Relaxed structures: P-1 HfZrO4(110) [baddeleyite (110)] on R3c LiNbO3(11-20)

1 cell of HfZrO4(110) on 1 of LiNbO3(11-20), with [001] along [1-10-1]; the film is strained by +4.3% and +2.1% in the plane and −2.1% along its normal. The learned potential PET-MAD placed the film on the substrate, for up to three pairs of terminations. DFT then relaxed up to 6 Å on each side of the interface, with the rest of the substrate held and the rest of the film rigid, and the same atoms of each slab alone.

The strained slab of P-1 HfZrO4(110) [baddeleyite (110)] alone (10 Hf, 40 O and 10 Zr atoms), relaxed in r2SCAN+rVV10:
60
Lattice="5.4703 0 0 0.6924 7.4553 0 0 0 30.24" pbc="T T F"
O 2.513 1.85 7.021
O 5.456 1.775 7.094
O 3.55 6.299 7.152
O 0.945 5.641 7.335
Zr 1.131 3.509 7.39
Hf 1.299 0.115 7.524
O 4.899 3.807 8.452
Hf 3.909 1.956 8.571
Zr 4.696 5.9 8.675
O 5.218 0.184 9.02
O 2.248 3.423 8.961
O 2.473 0.336 9.174
O 3.544 5.47 10.463
O 3.874 2.39 10.64
O 0.841 5.418 10.579
Zr 1.948 7.233 10.812
Hf 2.125 3.729 10.979
O 1.176 1.888 11.164
O 4.99 0.032 11.963
Hf 4.768 5.636 12.203
Zr 4.904 2.101 12.373
O 2.997 6.936 12.486
O 0.606 3.934 12.589
O 3.36 3.915 12.666
O 3.62 1.624 14.021
O 0.904 1.603 14.101
O 4.675 6.057 14.203
Zr 2.077 3.437 14.316
Hf 2.904 7.357 14.486
O 1.991 5.505 14.727
O 5.776 3.655 15.509
Hf 4.862 1.804 15.749
Zr 5.689 5.724 15.919
O 3.091 3.104 16.032
O 0.699 0.102 16.135
O 3.453 0.083 16.213
O 1.69 5.226 17.648
O 4.406 5.247 17.568
O 4.769 2.224 17.75
Zr 2.863 7.06 17.863
Hf 2.998 3.525 18.033
O 2.084 1.673 18.273
O 1.123 7.271 19.067
Hf 5.64 5.428 19.253
Zr 0.35 1.928 19.421
O 3.896 6.769 19.595
O 1.454 3.742 19.657
O 4.222 3.693 19.772
O 4.607 1.366 21.062
O 1.864 1.519 21.219
O 5.523 5.742 21.274
Zr 3.069 3.259 21.569
Hf 3.854 7.206 21.664
O 2.876 5.354 21.801
Hf 0.3 1.592 22.714
Zr 1.155 5.659 22.847
O 1.342 3.517 22.901
O 4.208 2.855 23.101
O 2.294 7.387 23.146
O 5.241 7.308 23.223

The interface (10 Hf, 16 Li, 16 Nb, 88 O and 10 Zr atoms), relaxed in r2SCAN+rVV10:
140
Lattice="5.4703 0 0 0.6924 7.4553 0 0 0 51.2" pbc="T T F"
O 4.634 2.167 6.638
O 4.815 6.324 7.295
O 1.183 4.056 7.524
Nb 0.298 2.277 7.932
O 0.869 0.359 8.128
Nb 0.796 5.881 8.173
Li 3.474 7.313 8.264
Li 2.99 3.81 8.384
O 2.825 5.597 9.114
O 4.559 2.819 9.245
O 1.863 2.665 9.701
O 5.57 5.579 9.867
O 3.444 0.346 10.091
Li 0.363 3.649 10.716
Nb 3.254 2.105 10.765
Nb 3.614 5.847 10.779
Li 6.062 7.437 10.926
O 3.695 4.085 11.418
O 5.201 1.8 11.675
O 2.165 6.519 11.761
O 4.912 6.498 12.34
O 2.447 1.79 12.426
O 0.981 4.075 12.669
Li 2.739 0.002 13.332
Nb 0.548 2.104 13.332
Li 3.085 3.73 13.332
Nb 0.894 5.832 13.332
O 0.635 0.347 13.996
O 2.791 5.518 14.235
O 4.56 2.759 14.322
O 1.825 2.759 14.899
O 5.526 5.518 14.986
O 3.37 0.347 15.225
Li 0.004 0.002 15.889
Nb 3.283 2.104 15.889
Li 0.35 3.73 15.889
Nb 3.63 5.832 15.889
O 3.716 4.075 16.552
O 5.18 1.791 16.791
O 2.171 6.486 16.878
O 2.445 1.791 17.542
O 4.906 6.486 17.455
O 0.981 4.075 17.781
Li 2.739 0.002 18.445
Nb 0.548 2.104 18.445
Li 3.085 3.73 18.445
Nb 0.894 5.832 18.445
O 0.635 0.347 19.108
O 2.791 5.518 19.347
O 4.56 2.759 19.435
O 1.825 2.759 20.011
O 5.526 5.518 20.098
O 3.37 0.347 20.337
Li 0.004 0.002 21.001
Nb 3.283 2.104 21.001
Li 0.35 3.73 21.001
Nb 3.63 5.832 21.001
O 3.716 4.075 21.665
O 5.175 1.821 21.923
O 2.163 6.441 22.001
O 2.441 1.784 22.638
O 4.886 6.509 22.553
O 0.961 4.071 23.018
Nb 0.553 2.133 23.57
Li 3.086 3.728 23.628
Nb 0.863 5.893 23.596
Li 3.382 7.452 23.555
O 0.694 0.334 24.119
O 4.614 2.58 24.736
O 2.695 5.539 24.679
O 1.944 2.6 25.09
O 5.344 5.754 25.165
Li 5.252 0.143 25.758
Li 0.525 4.041 25.766
O 3.458 0.423 26.099
Nb 3.224 2.554 26.448
Nb 3.443 6.067 26.377
O 1.818 6.987 26.79
O 4.444 3.995 26.891
O 2.002 4.128 27.02
O 2.475 1.85 28.169
O 5.26 1.729 28.376
O 3.569 6.245 28.382
Zr 0.852 3.572 28.6
Hf 1.016 0.029 28.743
O 0.811 5.662 29.015
O 4.592 3.822 29.803
Hf 3.711 1.968 29.954
Zr 4.515 5.893 30.155
O 1.934 3.24 30.262
O 2.277 0.249 30.412
O 4.979 0.253 30.406
O 3.246 5.429 31.802
O 0.536 5.398 31.884
O 3.614 2.376 31.975
Zr 1.699 7.232 32.1
Hf 1.85 3.688 32.261
O 0.929 1.843 32.505
O 5.412 7.453 33.286
Hf 4.498 5.601 33.526
Zr 4.634 2.067 33.696
O 2.728 6.901 33.809
O 5.806 3.9 33.912
O 3.09 3.88 33.99
O 3.35 1.59 35.345
O 0.635 1.568 35.425
O 4.405 6.022 35.526
Zr 1.807 3.402 35.64
Hf 2.634 7.323 35.81
O 1.721 5.471 36.05
O 5.506 3.62 36.833
Hf 4.592 1.769 37.073
Zr 5.42 5.69 37.243
O 2.821 3.069 37.356
O 3.183 0.048 37.536
O 0.429 0.068 37.459
O 4.136 5.213 38.892
O 1.42 5.191 38.971
O 4.499 2.19 39.073
Zr 2.593 7.025 39.187
Hf 2.728 3.49 39.357
O 1.814 1.638 39.597
O 0.853 7.237 40.391
Hf 5.37 5.393 40.577
Zr 5.55 1.894 40.744
O 3.626 6.734 40.919
O 1.184 3.708 40.981
O 3.952 3.658 41.096
O 4.337 1.331 42.386
O 1.594 1.485 42.543
O 5.253 5.707 42.597
Zr 2.799 3.224 42.893
Hf 3.584 7.172 42.987
O 2.606 5.319 43.124
Hf 5.501 1.557 44.037
O 1.072 3.482 44.225
Zr 0.885 5.624 44.17
O 3.938 2.82 44.425
O 4.971 7.273 44.546
O 2.024 7.352 44.47
